Relaxed surfaces of Na3Fe5O9 (C2/c)

Miller indices refer to the conventional cell with roughly a = 13.4 Å, b = 12.1 Å, c = 5.3 Å, beta = 90.8°. A slab's termination, or an adsorbate's site, needn't be the most stable one. Unless it was free, the lattice is the bulk crystal's, which may come from another functional.

A (110) slab (20 Fe, 12 Na and 36 O atoms), relaxed in r2SCAN+rVV10 with the first 30 atoms held:
68
Lattice="5.2705 0 0 -0.0825 8.9414 0 0 0 31.5106" pbc="T T F"
Fe 4.023 3.457 11.9
O 4.678 1.572 12.146
O 0.336 4.391 12.535
Na 1.394 6.948 12.702
O 2.005 0.257 12.756
O 4.351 7.511 12.766
Fe 3.808 0.251 13.159
O 3.208 3.437 13.772
Fe 1.477 4.09 13.997
Na 4.029 5.681 14.117
O 1.715 5.807 14.669
O 3.95 0.738 14.941
Na 1.313 0.765 14.909
Fe 4.093 2.565 15.213
O 0.622 2.962 15.175
O 4.558 5.982 16.347
Fe 1.09 6.382 16.297
O 1.233 8.207 16.586
Na 3.866 8.178 16.616
O 3.47 3.144 16.842
Na 1.158 3.258 17.412
Fe 3.728 4.853 17.531
O 1.96 5.521 17.722
Fe 1.375 8.678 18.372
O 0.835 1.419 18.768
Na 3.794 1.998 18.819
O 3.175 8.684 18.771
O 4.808 4.528 19.021
O 0.49 7.341 19.396
Fe 1.305 5.483 19.622
Na 3.649 7.393 7.501
O 4.424 5.221 7.633
O 1.303 7.354 7.743
O 3.597 2.138 7.95
Na 1.175 2.161 8.196
Fe 0.737 5.696 8.29
Fe 3.718 3.787 8.578
O 1.904 4.39 8.845
Fe 1.48 7.865 9.512
O 0.913 0.568 9.868
Na 3.891 1.102 9.904
O 3.27 7.78 9.888
O 4.821 3.596 10.162
O 0.536 6.363 10.325
Fe 1.378 4.391 10.769
O 2.271 2.753 11.121
Fe 4.078 6.667 11.109
Fe 1.169 1.325 11.53
O 2.916 5.285 11.577
O 2.198 3.709 19.907
Fe 4.04 7.633 20.004
Fe 1.11 2.292 20.412
O 2.89 6.222 20.399
Fe 3.955 4.573 20.767
O 4.624 2.595 21.226
O 0.326 5.365 21.393
O 1.902 1.183 21.638
Na 1.297 7.85 21.625
O 4.275 8.394 21.668
Fe 3.693 1.088 22.026
O 3.243 4.573 22.667
Fe 1.48 5.169 22.962
Fe 4.426 3.26 23.239
Na 4.016 6.79 23.331
O 1.585 6.819 23.584
O 3.859 1.604 23.795
O 0.733 3.741 23.901
Na 1.514 1.569 24.031

A (111) slab (30 Fe, 18 Na and 54 O atoms), relaxed in r2SCAN+rVV10 with the first 36 atoms held:
102
Lattice="8.9418 0 0 -0.9348 10.2952 0 0 0 28.3032" pbc="T T F"
Fe 3.117 9.724 11.794
Fe 3.859 5.534 11.96
O 3.524 3.703 12.137
O 2.153 6.266 12.071
Na 6.911 0.575 12.399
Na 7.183 6.238 12.567
O 0.214 0.251 12.846
Fe 1.274 1.747 12.77
O 6.329 2.886 12.792
O 4.981 6.131 13.282
Fe 4.463 2.288 13.367
O 0.404 3.281 13.36
Fe 1.568 7.361 13.426
O -0.257 7.676 13.426
O 2.448 9.048 13.397
Na 4.685 8.325 13.949
O 2.709 1.615 13.96
Fe 7.657 3.317 14.084
Fe -0.743 9.289 14.199
O 5.182 0.744 14.307
Na 2.24 4.28 14.339
O 4.494 3.597 14.892
O 7.187 4.933 14.859
Fe 5.363 5.262 14.867
O 6.511 9.32 14.923
O 1.949 6.483 15.002
Fe 2.46 10.252 15.046
O 7.646 2.064 15.436
Fe 6.592 0.558 15.535
O 0.57 9.717 15.472
Na -0.255 6.374 15.715
Na 0.955 1.741 15.893
O 3.379 8.9 16.099
O 4.783 6.355 16.224
Fe 3.069 7.064 16.344
Fe 3.81 2.873 16.509
Fe 3.662 7.772 7.643
O 2.254 8.844 7.603
O 3.237 5.97 7.736
Na 7.221 3.463 8.06
Na 7.452 8.686 8.104
O 0.573 3.199 8.223
Fe 1.619 4.711 8.3
O 6.314 5.535 8.274
O 5.047 8.637 8.5
O 0.433 6.007 8.815
Fe 1.655 10.083 8.821
O 0.742 0.065 8.851
O 3.489 1.389 8.944
Fe 4.602 5.059 8.992
Na 5.606 0.673 9.409
Fe 0.392 1.79 9.44
Fe 7.676 5.984 9.501
O 2.831 4.33 9.654
O 5.258 3.435 9.765
Na 2.099 7.034 9.958
O 7.567 1.837 10.087
O 7.264 7.653 10.246
Fe 5.453 7.999 10.224
O 4.553 6.377 10.397
O 1.987 9.209 10.448
Fe 3.455 2.563 10.451
O 1.53 2.072 10.92
O 7.691 4.757 10.886
Fe 6.672 3.223 10.976
Na -0.228 9.195 11.082
Na 1.012 4.373 11.343
O 4.385 1.274 11.586
O 4.858 9.095 11.56
O 3.44 1.044 16.679
O 2.077 3.524 16.782
Na 5.909 8.249 16.94
Na 7.167 3.434 17.187
Fe 0.272 9.384 17.33
O 6.308 0.252 17.356
O 8.182 7.864 17.409
O 4.957 3.408 17.825
O 2.422 6.271 17.905
Fe 3.483 10.056 17.986
Fe 1.48 4.635 18.106
O -0.334 4.976 18.074
O 0.288 0.467 18.207
Na 4.842 5.572 18.326
O 4.139 8.353 18.644
O 1.705 9.237 18.552
Fe 8.174 6.645 18.8
Fe 7.462 0.532 18.854
Na 2.247 1.671 18.869
O 4.389 0.995 19.376
O 7.13 2.259 19.442
Fe 2.304 7.526 19.365
Fe 5.287 2.571 19.474
O 6.478 6.616 19.492
O 1.874 4.009 19.829
O 0.596 7.11 19.976
Fe 5.293 7.916 20.006
O 6.353 9.432 20.083
Na 8.409 3.926 20.206
Na -0.301 9.196 20.224
O 3.631 6.707 20.583
O 4.722 3.851 20.669
Fe 3.286 4.879 20.655

A (001) slab (20 Fe, 12 Na and 36 O atoms), relaxed in r2SCAN+rVV10 with the first 32 atoms held:
68
Lattice="8.9418 0 0 -0.9835 8.8876 0 0 0 24.6171" pbc="T T F"
O 2.932 0.614 10.34
O 6.329 5.28 10.283
O 0.404 5.91 10.568
Fe 1.274 4.29 10.847
Fe 5.363 8.383 10.849
Na 2.24 7.269 10.897
Na 0.729 0.885 11.008
O 7.187 8.096 11.01
Na 6.911 3.094 11.128
Fe 4.463 5.06 11.083
Fe 4.052 1.799 11.195
Fe 7.657 6.312 11.172
O 5.767 1.129 11.455
O 0.214 3.044 11.678
O 4.494 6.966 11.723
O 2.709 4.786 11.937
O 5.182 4.215 12.68
O 3.382 2.039 12.918
O 7.646 5.927 12.975
O 2.104 7.858 13.203
Fe 0.191 2.656 13.484
Na 0.955 5.884 13.533
Fe 3.81 7.171 13.482
O 0.678 0.876 13.646
Na 7.134 8.088 13.643
Fe 3.395 3.917 13.718
Fe 2.503 0.604 13.807
Na 5.619 1.7 13.763
Fe 6.592 4.684 13.83
O 7.446 3.053 14.09
O 4.932 8.362 14.313
O 1.505 3.676 14.358
O 4.777 5.125 7.709
O 3.496 2.124 7.796
O 7.718 5.94 7.777
O 2.397 7.826 7.95
Na 0.93 5.992 8.292
Fe 3.933 6.825 8.319
O 0.771 0.881 8.438
Na 5.617 1.516 8.369
Fe 0.132 2.572 8.404
Fe 6.556 4.822 8.427
Na 7.275 7.999 8.419
Fe 2.665 0.579 8.476
O 7.343 3.055 8.551
Fe 3.474 3.842 8.569
O 1.469 3.68 8.997
O 5.042 8.149 9.014
O 3.172 5.614 9.555
O 4.413 3.271 10.093
O 3.422 5.676 14.544
O 4.625 3.29 15.06
O 2.819 0.835 15.644
O 6.337 5.239 15.665
O 0.511 5.924 16.11
Na 0.575 0.962 16.237
Fe 4.364 5.2 16.178
Fe 7.708 6.391 16.226
O 7.067 8.087 16.236
Fe 5.187 8.409 16.184
Fe 3.934 2.156 16.348
Fe 1.311 4.163 16.267
Na 2.19 7.49 16.304
Na 6.955 2.976 16.385
O 5.464 1.164 16.722
O 0.16 3.009 16.893
O 4.331 6.905 16.852
O 3.107 3.918 16.971

A (110) slab (20 Fe, 12 Na and 36 O atoms), relaxed in r2SCAN+rVV10 with the first 34 atoms held:
68
Lattice="5.2705 0 0 -0.0825 8.9414 0 0 0 31.9446" pbc="T T F"
O 3.29 2.454 11.697
Fe 1.559 3.107 11.923
Na 4.111 4.698 12.042
O 1.798 4.824 12.595
Na 1.313 8.724 12.835
O 3.95 8.697 12.866
Fe 4.175 1.582 13.139
O 0.705 1.98 13.101
Fe 1.173 5.399 14.223
O 4.64 4.999 14.273
O 1.315 7.224 14.512
Na 3.948 7.195 14.542
O 3.553 2.162 14.768
Na 1.241 2.275 15.337
Fe 3.81 3.87 15.457
O 2.043 4.538 15.647
Fe 1.457 7.696 16.297
O 0.918 0.437 16.694
Na 3.876 1.015 16.744
O 3.257 7.701 16.696
O 4.891 3.545 16.947
O 0.572 6.358 17.322
Fe 1.388 4.5 17.548
O 2.256 2.754 17.829
Fe 4.112 6.654 17.947
Fe 1.175 1.309 18.316
O 2.971 5.234 18.406
Fe 4.023 3.457 18.713
O 4.678 1.572 18.959
O 0.336 4.391 19.348
Na 1.394 6.948 19.515
O 2.005 0.257 19.569
O 4.351 7.511 19.579
Fe 3.808 0.251 19.971
Na 4.004 0.333 7.722
Fe 1.532 6.772 7.676
O 3.304 6.833 7.793
O 0.839 8.4 7.805
O 5.065 2.536 8.169
O 0.609 5.316 8.3
Fe 1.3 3.413 8.798
O 2.334 1.785 8.985
Fe 4.14 5.67 8.969
Fe 1.222 0.346 9.407
O 2.976 4.272 9.396
Fe 4.072 2.496 9.754
O 4.749 0.595 10.09
O 0.356 3.519 10.541
O 4.405 6.524 10.605
O 1.981 8.197 10.637
Na 1.423 5.931 10.667
Fe 3.789 8.206 11.068
O 3.198 3.422 20.548
Fe 1.449 4 20.817
Na 4.029 5.691 20.836
O 1.763 5.614 21.744
Na 1.264 0.671 21.763
O 3.901 0.703 21.752
Fe 4.066 2.516 21.986
O 0.606 2.865 21.98
O 4.286 6.135 23.112
Fe 0.816 6.504 23.28
Fe 2.934 4.956 23.426
O 1.216 8.215 23.429
Na 3.529 8.273 23.535
O 3.484 3.216 23.578
Na 0.507 3.365 24.275
O 1.566 5.337 24.536

A (112) slab (50 Fe, 30 Na and 90 O atoms), relaxed in r2SCAN+rVV10 with the first 76 atoms held:
170
Lattice="8.9418 0 0 -1.9183 18.4982 0 0 0 28.9516" pbc="T T F"
Fe 1.274 3.033 11.731
O 6.711 13.976 11.705
Fe 2.46 11.837 11.845
O 0.404 4.666 11.925
O 6.511 10.903 11.956
O 0.214 1.602 12.172
Fe 4.463 3.705 12.177
Fe 5.657 12.54 12.171
Na 0.02 13.775 12.227
O 0.57 11.424 12.389
Fe 2.875 15.024 12.546
O 1.17 15.761 12.474
Fe 7.657 4.879 12.618
Na 2.24 5.875 12.628
O 1.949 8.173 12.73
O 2.709 3.198 12.917
Fe 5.363 6.957 12.899
O 7.187 6.635 12.972
Na 6.2 15.856 12.961
O 3.382 0.285 13.075
O 3.379 10.786 13.198
O 2.54 13.293 13.168
O 4.494 5.349 13.333
Na -0.255 8.243 13.447
O -1.241 17.461 13.441
O 5.182 2.44 13.467
Fe 0.585 17.155 13.518
O 3.997 15.928 13.681
Fe 0.191 0.716 13.793
Na 3.701 18.219 13.788
O 4.783 8.349 13.946
Fe 3.069 9.066 13.887
O 5.345 12.662 14.004
O 7.646 3.997 14.237
Na 5.927 10.326 14.191
Fe 0.29 11.553 14.263
Fe 3.395 1.858 14.377
O 7.446 0.924 14.488
O -0.58 13.185 14.457
Fe 6.592 2.561 14.703
O -0.77 10.122 14.704
Fe 3.48 12.224 14.709
Na 0.955 3.796 14.759
O 1.505 1.445 14.921
O 2.104 5.782 15.006
Fe 3.81 5.045 15.078
Fe 6.674 13.398 15.15
Na 1.256 14.394 15.16
O 0.965 16.693 15.262
O 1.726 11.717 15.449
Fe 4.38 15.476 15.431
Na 7.134 5.877 15.493
O 6.204 15.154 15.504
O 2.399 8.804 15.607
O 4.314 0.807 15.73
O 3.475 3.314 15.701
O 3.511 13.868 15.865
O -0.306 7.482 15.973
O 4.199 10.959 15.999
Na -1.238 16.762 15.98
Fe 1.519 7.176 16.05
O 4.932 5.949 16.213
Na 4.636 8.24 16.32
Fe -0.792 9.235 16.325
Fe 2.085 17.585 16.419
O 6.28 2.683 16.536
O 3.8 16.869 16.478
Na 6.862 0.347 16.723
Fe 1.225 1.574 16.795
O 6.663 12.516 16.769
Fe 2.412 10.377 16.909
O 0.355 3.206 16.989
O 6.463 9.443 17.02
O 0.165 0.143 17.236
Fe 4.414 2.245 17.241
Fe 5.608 11.08 17.235
O 1.268 17.346 7.537
Fe 2.644 16.252 7.802
O 3.431 1.924 8.147
Na 6.465 17.09 8.075
Fe 2.536 0.318 8.434
O 2.253 14.545 8.367
O 0.644 0.485 8.454
O 4.059 17.24 8.452
Na 5.548 1.156 8.559
Fe 0.055 2.137 8.932
O 4.736 4.791 8.932
O 5.315 14.149 8.959
O 7.269 2.567 9.165
Na 6.117 12.048 9.217
O 7.7 5.572 9.25
Fe 0.522 13.297 9.279
Fe 3.449 3.329 9.421
O -0.574 14.749 9.394
Fe 6.525 4.318 9.545
O -0.575 11.871 9.652
O 1.432 2.999 9.785
Na 0.896 5.435 9.777
Fe 3.592 13.881 9.76
O 2.379 7.253 9.942
Fe 3.921 6.219 10.038
Fe 6.663 14.84 10.074
Na 1.137 16.01 10.213
O 0.976 18.282 10.191
Fe 4.455 17.022 10.283
O 6.256 16.642 10.41
Na 7.269 7.346 10.491
O 1.828 13.3 10.579
O 4.397 2.299 10.69
O 2.476 10.309 10.714
O 3.562 15.482 10.835
O 3.168 4.69 10.881
Fe 1.656 8.658 10.929
O -0.19 8.992 10.938
O 4.265 12.484 10.91
Na -1.17 18.196 10.992
O 5.024 7.287 11.084
Fe -0.69 10.749 11.168
Na 4.59 9.64 11.347
O 3.864 18.403 11.315
Fe 4.053 0.59 11.365
O 6.304 4.18 11.455
Na 6.873 1.921 11.561
Na -0.007 12.19 17.415
O 0.551 9.918 17.481
Na 2.293 4.489 17.569
Fe 2.813 13.553 17.6
O 1.079 14.231 17.634
Fe 7.559 3.393 17.752
O 1.863 6.831 17.861
O 2.641 1.642 18.045
O 7.068 5.14 17.997
Fe 5.21 5.459 18.021
O 3.637 9.393 18.019
Na 6.111 14.401 17.97
O 1.414 17.139 18.102
O 2.456 11.821 18.214
O 4.395 3.835 18.253
O 5.111 0.825 18.405
Na -0.386 6.776 18.436
O -1.325 15.988 18.551
Fe 0.471 15.592 18.676
O 3.95 14.375 18.774
Na 3.797 16.65 18.76
Fe 2.968 7.896 18.918
Fe -1.731 17.786 18.877
O 4.508 6.889 19.017
O 5.38 11.063 19.144
Na 6.014 8.681 19.193
Fe 3.243 0.166 19.275
O 7.515 2.293 19.285
Fe 0.365 9.798 19.449
Fe 3.413 10.819 19.612
O 5.525 17.883 19.611
Fe 6.423 0.885 19.663
Na 0.819 2.137 19.679
O -0.788 8.516 19.712
O -0.396 11.537 19.791
Fe 6.8 11.979 19.983
O -0.396 18.475 19.951
O 2.158 9.381 20.052
Na 1.258 12.956 20.422
O 6.183 13.619 20.507
Fe 4.311 13.8 20.527
O 0.83 15.337 20.506
O 2.52 17.992 20.626
O 3.398 12.228 20.796
Na -1.572 15.484 20.877
Fe 2.25 16.291 21.199
O 3.654 15.252 21.462

A (112) slab (50 Fe, 30 Na and 90 O atoms), relaxed in r2SCAN+rVV10 with the first 76 atoms held:
170
Lattice="8.9418 0 0 -1.9183 18.4982 0 0 0 28.9516" pbc="T T F"
Fe 1.274 3.033 11.731
O 6.711 13.976 11.705
Fe 2.46 11.837 11.845
O 0.404 4.666 11.925
O 6.511 10.903 11.956
O 0.214 1.602 12.172
Fe 4.463 3.705 12.177
Fe 5.657 12.54 12.171
Na 0.02 13.775 12.227
O 0.57 11.424 12.389
Fe 2.875 15.024 12.546
O 1.17 15.761 12.474
Fe 7.657 4.879 12.618
Na 2.24 5.875 12.628
O 1.949 8.173 12.73
O 2.709 3.198 12.917
Fe 5.363 6.957 12.899
O 7.187 6.635 12.972
Na 6.2 15.856 12.961
O 3.382 0.285 13.075
O 3.379 10.786 13.198
O 2.54 13.293 13.168
O 4.494 5.349 13.333
Na -0.255 8.243 13.447
O -1.241 17.461 13.441
O 5.182 2.44 13.467
Fe 0.585 17.155 13.518
O 3.997 15.928 13.681
Fe 0.191 0.716 13.793
Na 3.701 18.219 13.788
O 4.783 8.349 13.946
Fe 3.069 9.066 13.887
O 5.345 12.662 14.004
O 7.646 3.997 14.237
Na 5.927 10.326 14.191
Fe 0.29 11.553 14.263
Fe 3.395 1.858 14.377
O 7.446 0.924 14.488
O -0.58 13.185 14.457
Fe 6.592 2.561 14.703
O -0.77 10.122 14.704
Fe 3.48 12.224 14.709
Na 0.955 3.796 14.759
O 1.505 1.445 14.921
O 2.104 5.782 15.006
Fe 3.81 5.045 15.078
Fe 6.674 13.398 15.15
Na 1.256 14.394 15.16
O 0.965 16.693 15.262
O 1.726 11.717 15.449
Fe 4.38 15.476 15.431
Na 7.134 5.877 15.493
O 6.204 15.154 15.504
O 2.399 8.804 15.607
O 4.314 0.807 15.73
O 3.475 3.314 15.701
O 3.511 13.868 15.865
O -0.306 7.482 15.973
O 4.199 10.959 15.999
Na -1.238 16.762 15.98
Fe 1.519 7.176 16.05
O 4.932 5.949 16.213
Na 4.636 8.24 16.32
Fe -0.792 9.235 16.325
Fe 2.085 17.585 16.419
O 6.28 2.683 16.536
O 3.8 16.869 16.478
Na 6.862 0.347 16.723
Fe 1.225 1.574 16.795
O 6.663 12.516 16.769
Fe 2.412 10.377 16.909
O 0.355 3.206 16.989
O 6.463 9.443 17.02
O 0.165 0.143 17.236
Fe 4.414 2.245 17.241
Fe 5.608 11.08 17.235
O 1.272 17.354 7.534
Fe 2.646 16.256 7.802
Na 6.467 17.09 8.075
O 3.432 1.931 8.152
Fe 2.537 0.321 8.434
O 2.254 14.55 8.368
O 0.646 0.485 8.455
O 4.062 17.242 8.452
Na 5.548 1.154 8.567
Fe 0.054 2.132 8.941
O 4.743 4.788 8.933
O 5.315 14.149 8.959
O 7.268 2.574 9.164
Na 6.116 12.048 9.219
O 7.686 5.569 9.252
Fe 0.521 13.297 9.279
Fe 3.444 3.33 9.424
O -0.573 14.75 9.395
Fe 6.519 4.316 9.546
O -0.576 11.871 9.652
O 1.433 3.003 9.783
Na 0.892 5.433 9.778
Fe 3.592 13.882 9.759
O 2.375 7.253 9.939
Fe 3.919 6.225 10.037
Fe 6.664 14.84 10.074
Na 1.139 16.01 10.214
O 0.978 18.284 10.19
Fe 4.456 17.023 10.283
O 6.257 16.642 10.41
Na 7.267 7.347 10.5
O 1.829 13.297 10.578
O 4.394 2.301 10.69
O 2.476 10.309 10.716
O 3.561 15.482 10.834
O 3.168 4.69 10.872
Fe 1.655 8.659 10.931
O -0.191 8.991 10.937
O 4.265 12.483 10.909
Na -1.167 18.191 10.998
O 5.023 7.289 11.083
Fe -0.691 10.75 11.169
Na 4.59 9.643 11.35
O 3.864 18.407 11.311
Fe 4.053 0.59 11.367
O 6.305 4.181 11.451
Na 6.874 1.92 11.573
Na 0.002 12.2 17.418
O 0.549 9.922 17.481
Na 2.288 4.476 17.587
Fe 2.821 13.548 17.601
O 1.095 14.235 17.659
Fe 7.548 3.359 17.78
O 1.864 6.837 17.862
O 2.638 1.655 18.048
O 7.069 5.117 18.017
Fe 5.214 5.453 18.024
O 3.643 9.398 18.019
Na 6.141 14.408 17.968
O 1.43 17.148 18.108
O 2.458 11.816 18.213
O 5.105 0.804 18.34
O 4.393 3.836 18.254
Na -0.387 6.764 18.443
O -1.306 15.987 18.554
Fe 0.494 15.608 18.699
Na 3.821 16.606 18.732
O 3.99 14.348 18.752
Fe 2.974 7.9 18.917
Fe -1.728 17.782 18.876
O 4.511 6.892 19.015
O 5.392 11.066 19.149
Na 6.014 8.68 19.191
Fe 3.258 0.191 19.268
O 7.439 2.229 19.293
Fe 0.372 9.807 19.447
Fe 3.416 10.833 19.617
O 5.524 17.854 19.589
Fe 6.334 0.803 19.694
Na 0.751 2.098 19.706
O -0.782 8.527 19.705
O -0.388 11.548 19.795
O -0.378 18.467 19.948
Fe 6.807 11.981 19.989
O 2.161 9.392 20.051
Na 1.265 13.002 20.441
O 6.21 13.623 20.511
Fe 4.332 13.822 20.522
O 0.871 15.404 20.524
O 2.648 18.122 20.602
O 3.407 12.25 20.791
Na -1.554 15.514 20.893
Fe 2.32 16.383 21.15
O 3.705 15.307 21.412

A (11-2) slab (50 Fe, 30 Na and 90 O atoms), relaxed in r2SCAN+rVV10 with the first 63 atoms held:
170
Lattice="8.9418 0 0 2.0156 18.5817 0 0 0 27.89" pbc="T T F"
Fe 5.571 6.413 11.659
Fe 8.775 5.137 11.792
O 7.066 12.346 11.876
Na 3.088 14.947 11.929
O 5.491 8.355 11.974
O 7.289 16.8 12.225
Na 3.347 4.3 12.33
O 1.52 5.69 12.26
O 7.462 6.363 12.34
Na 9.27 12.796 12.44
Fe 5.946 13.725 12.36
O 8.288 3.475 12.451
O 9.785 15.056 12.47
O 5.878 1.523 12.568
Fe 6.463 3.261 12.683
Fe 3.651 11.418 12.682
O 4.232 13.156 12.8
Na 0.848 1.868 12.924
O 1.828 11.188 12.918
O 2.352 18.189 12.896
Fe 4.172 0.944 13.03
O 2.686 8.282 13.019
Na 6.775 10.364 13.044
O 8.611 8.967 13.114
O 4.816 16.463 13.099
O 4.652 6.269 13.366
Na 9.043 18.305 13.443
O 3.051 2.321 13.489
Fe 1.357 9.523 13.579
Fe 7.741 7.493 13.841
Fe 4.552 8.298 13.849
O 4.52 10.307 13.921
O 6.616 14.443 13.945
Fe 3.407 17.239 14.069
Fe 6.603 16.472 14.179
Fe 9.807 15.197 14.312
O 6.083 3.824 14.397
Na 2.104 6.425 14.449
O 6.523 18.414 14.495
O 6.306 8.277 14.745
O 2.552 15.749 14.781
Fe 4.963 5.202 14.881
Na 4.379 14.359 14.851
O 8.494 16.422 14.861
Na 8.286 4.273 14.961
O 8.801 6.533 14.991
O 9.321 13.535 14.972
O 6.91 11.582 15.088
Fe 2.668 2.896 15.202
Fe 7.495 13.32 15.204
O 3.248 4.634 15.32
O 0.844 2.666 15.439
O 1.369 9.666 15.417
Na 1.88 11.927 15.445
O 3.718 18.341 15.54
O 7.627 0.444 15.635
Na 5.792 1.841 15.565
O 3.833 7.941 15.62
Fe 5.205 11.003 15.551
O 5.684 16.328 15.887
Na 8.06 9.783 15.964
O 4.083 12.38 16.009
Fe 0.374 1.001 16.099
Na 0.927 0.085 7.442
O 8.263 1.567 7.51
O 7.691 18.284 7.46
Fe 6.569 1.267 7.721
O 2.402 16.563 7.816
Na 2.804 4.024 7.897
O 8.225 6.873 7.885
Na 6.682 8.642 8.106
O 5.309 15.788 8.08
O 2.45 6.146 8.207
Fe 6.134 17.561 8.164
O 2.964 0.364 8.429
Na 9.239 16.82 8.382
O 5.341 5.053 8.479
Fe 7.111 5.762 8.87
Fe 0.804 6.593 8.92
O 4.377 8.577 8.852
Fe 3.534 15.773 8.861
Fe 4.133 6.719 8.95
O 6.603 13.071 8.987
O 6.107 2.191 9.248
Fe 6.61 14.913 9.296
Fe 9.964 13.643 9.505
O 2.743 14.153 9.515
Na 8.425 2.685 9.609
Fe 5.075 3.626 9.746
Na 4.472 12.677 9.737
O 8.623 14.88 9.715
O 6.9 16.858 9.753
O 3.336 3.021 9.865
O 8.636 5.068 9.857
O 6.307 7.044 9.901
O 6.783 10.123 9.928
Fe 2.692 1.286 10.003
O 9.345 12.017 9.998
Fe 7.454 11.836 10.109
O 1.132 7.867 10.252
Na 1.855 10.163 10.275
Fe 5.111 9.367 10.416
O 0.913 1.185 10.492
O 3.721 16.792 10.478
Na 5.799 0.317 10.585
O 9.67 17.518 10.627
O 3.78 6.39 10.735
O 5.619 14.812 10.885
Na 7.917 8.321 10.974
O 4.001 10.776 10.956
Fe 2.427 18.078 11.043
Fe 8.722 16.069 11.262
Fe 5.54 16.863 11.343
O 3.525 0.281 11.376
O 5.586 4.346 11.399
Fe 2.3 7.184 11.547
Fe 5.567 18.338 16.303
Fe 8.845 17.542 16.355
O 3.519 1.823 16.501
O 5.625 5.878 16.472
Fe 5.629 7.889 16.649
Fe 2.424 8.658 16.633
Fe 8.744 6.648 16.847
O 7.175 13.974 16.939
Na 3.226 16.336 16.885
O 5.572 9.855 16.977
O 7.329 18.361 17.105
Na 3.374 5.826 17.297
O 1.512 7.178 17.26
O 8.253 4.941 17.395
O 7.461 7.898 17.407
Na 9.379 14.47 17.492
Fe 6.069 15.376 17.498
O 10.013 16.794 17.606
Fe 6.463 4.856 17.847
Fe 3.735 12.89 17.791
O 5.912 3.072 17.908
O 1.855 12.689 17.912
O 4.714 17.732 17.884
Na 0.968 3.536 17.975
O 4.402 14.624 17.978
O 0.432 1.105 18.063
O 4.346 7.759 18.112
Na 6.762 12.039 18.138
Fe 4.193 2.466 18.182
O 2.603 9.765 18.2
O 8.437 10.541 18.406
Fe 1.229 11.041 18.364
O 3.187 3.93 18.625
Fe 4.583 9.866 18.653
O 4.615 11.685 18.873
Fe 10.398 18.032 18.945
Fe 2.014 0.371 19.002
O 6.733 16.293 18.989
Fe 7.107 18.099 18.993
Fe 7.631 8.929 19.084
Na 7.445 2.21 19.324
O 3.817 1.023 19.376
O 6.181 5.739 19.431
Na 1.914 7.883 19.519
O 6.776 0.027 19.572
Fe 5.021 7.12 19.719
O 5.838 8.938 19.824
Na 4.475 16.089 19.791
O 2.95 17.827 20.012
Fe 2.594 4.802 20.137
O 8.753 8.049 20.085
O 0.902 4.388 20.211
Na 8.261 5.931 20.355
O 3.452 6.384 20.406

A (100) slab (20 Fe, 12 Na and 36 O atoms), relaxed in r2SCAN+rVV10 with the first 28 atoms held:
68
Lattice="5.2705 0 0 0 11.93 0 0 0 28.535" pbc="T T F"
O 3.054 0.632 12.054
O 0.418 11.298 12.054
O 0.655 2.19 12.169
O 3.29 9.74 12.169
Fe 1.54 3.845 12.481
Fe 4.175 8.085 12.481
Fe 4.195 1.922 12.806
O 3.34 3.552 12.751
O 0.705 8.378 12.751
Fe 1.559 10.008 12.806
O 0.918 4.672 13.999
O 3.553 7.258 13.999
Na 1.476 0.95 14.071
Na 4.111 10.98 14.071
O 4.433 1.277 14.533
Na 3.876 5.021 14.464
Na 1.241 6.909 14.464
O 1.798 10.653 14.533
Fe 1.175 4.046 15.731
Fe 3.81 7.884 15.731
O 2.005 2.41 15.783
O 4.64 9.52 15.783
Fe 3.808 2.107 16.047
Fe 1.173 9.823 16.047
O 4.678 3.742 16.356
O 2.043 8.188 16.356
O 2.256 5.372 16.483
O 4.891 6.557 16.483
Na 4.069 4.985 7.574
Na 1.434 6.946 7.574
O 1.855 4.804 7.892
O 4.49 7.127 7.892
O 4.732 3.501 9.156
O 2.097 8.43 9.156
Fe 1.288 3.917 9.301
Fe 3.924 8.013 9.301
Fe 3.92 1.939 9.437
Fe 1.285 9.991 9.438
O 2.149 2.265 9.718
O 4.784 9.666 9.718
O 4.998 0.559 9.862
O 2.363 11.371 9.862
Fe 1.467 0.822 10.931
O 1.369 4.838 10.942
Na 4.063 4.864 10.948
Na 1.428 7.066 10.948
O 4.005 7.093 10.942
Fe 4.102 11.108 10.931
Na 1.29 1.095 17.584
O 3.98 1.13 17.596
Fe 4.025 5.147 17.603
Fe 1.39 6.782 17.603
O 1.344 10.799 17.597
Na 3.925 10.835 17.584
O 0.34 5.365 18.676
O 2.977 6.566 18.676
O 3.222 3.752 18.808
O 0.59 8.176 18.811
Fe 1.473 4.018 19.095
Fe 4.111 7.91 19.097
Fe 4.083 2.065 19.227
Fe 1.45 9.863 19.228
O 0.641 2.461 19.372
O 3.279 9.468 19.371
O 3.515 1.174 20.634
O 0.881 10.752 20.636
Na 1.3 0.969 20.947
Na 3.936 10.957 20.948
